Relaxed crystal structures

CsCuHgS2 (Cmme), relaxed in r2SCAN+rVV10:
{"group": "Cmme", "cell": {"a": 6.556, "b": 13.962, "c": 5.824}, "sites": [["Cs", "4g", 0, 0.25, 0.2466], ["Cu", "4c", 0, 0, 0], ["Hg", "4b", 0.25, 0, 0.5], ["S", "8m", 0, 0.1072, 0.7391]]}

CuSiB6 (C2/m), relaxed in r2SCAN+rVV10:
{"group": "I2/m", "cell": {"a": 6.409, "b": 4.72, "c": 9.693, "beta": 91.4}, "sites": [["Cu", "4i", 0.1277, 0, 0.355], ["Si", "4i", 0.5113, 0, 0.2023], ["B", "8j", 0.1414, 0.3064, 0.002], ["B", "8j", -0.0044, 0.185, 0.1507], ["B", "4i", 0.2325, 0, 0.0935], ["B", "4i", 0.2305, 0, 0.9102]]}

CuSiB6 (R-3m), relaxed in r2SCAN+rVV10:
{"group": "R-3m", "cell": {"a": 6.206, "c": 12.745}, "sites": [["Cu", "6c", 0, 0, 0.2383], ["Si", "6c", 0, 0, 0.4123], ["B", "18h", 0.8876, 0.1124, 0.1082], ["B", "18h", 0.8447, 0.1553, 0.9736]]}

CuSiB6S2 (C2/m), relaxed in r2SCAN+rVV10:
{"group": "C2/m", "cell": {"a": 5.118, "b": 17.633, "c": 5.137, "beta": 101.51}, "sites": [["Cu", "4g", 0, 0.2439, 0], ["Si", "4h", 0, 0.1042, 0.5], ["B", "4i", 0.1695, 0, 0.0295], ["B", "4i", 0.4713, 0, 0.3301], ["B", "8j", 0.1161, 0.4195, 0.8845], ["B", "8j", 0.2222, 0.4486, 0.2202], ["S", "8j", 0.235, 0.3312, 0.7261]]}

CuSiB6S2 (C2/m), relaxed in r2SCAN+rVV10:
{"group": "C2/m", "cell": {"a": 8.008, "b": 6.479, "c": 9.042, "beta": 99.32}, "sites": [["Cu", "4e", 0.25, 0.25, 0], ["Si", "4i", 0.0372, 0, 0.7016], ["B", "4i", 0.3543, 0, 0.34], ["B", "4i", 0.414, 0, 0.6598], ["B", "8j", 0.0187, 0.2794, 0.6012], ["B", "8j", 0.1794, 0.3496, 0.4999], ["S", "4i", 0.177, 0, 0.1681], ["S", "4i", 0.2987, 0, 0.8335]]}

CuSiB6S2 (P-1), relaxed in r2SCAN+rVV10:
{"group": "P-1", "cell": {"a": 5.181, "b": 5.123, "c": 9.383, "alpha": 74.31, "beta": 97.24, "gamma": 102.03}, "sites": [["Cu", "2i", 0.14, 0.2293, 0.4712], ["Si", "2i", 0.521, 0.4122, 0.2019], ["S", "2i", 0.7797, 0.1059, 0.3259], ["S", "2i", 0.3262, 0.6145, 0.3306], ["B", "2i", 0.9715, 0.3304, -0.0005], ["B", "2i", 0.3299, 0.972, 0.0004], ["B", "2i", 0.9053, 0.0423, 0.157], ["B", "2i", 0.1346, 0.8092, 0.1589], ["B", "2i", 0.2324, 0.1753, 0.1005], ["B", "2i", 0.7927, 0.7307, 0.1]]}

Cu3SiBS5 (P1), relaxed in r2SCAN+rVV10:
{"group": "P1", "cell": {"a": 6.022, "b": 6.25, "c": 5.076, "alpha": 66.17, "beta": 65.22, "gamma": 78.06}, "sites": [["Si", "1a", 0, 0, 0], ["B", "1a", 0.5985, 0.1976, 0.6021], ["Cu", "1a", 0.206, 0.3758, 0.1856], ["Cu", "1a", 0.787, 0.5901, 0.7899], ["Cu", "1a", 0.4125, 0.8018, 0.3723], ["S", "1a", 0.8646, 0.2825, 0.1822], ["S", "1a", 0.5029, 0.462, 0.7129], ["S", "1a", 0.0997, 0.7009, 0.3157], ["S", "1a", 0.7116, 0.9269, 0.8948], ["S", "1a", 0.3225, 0.0973, 0.567]]}

Cu4SiS4 (P-43m), relaxed in r2SCAN+rVV10:
{"group": "P-43m", "cell": {"a": 5.246}, "sites": [["Si", "1a", 0, 0, 0], ["Cu", "3c", 0, 0.5, 0.5], ["Cu", "1b", 0.5, 0.5, 0.5], ["S", "4e", 0.2367, 0.2367, 0.2367]]}
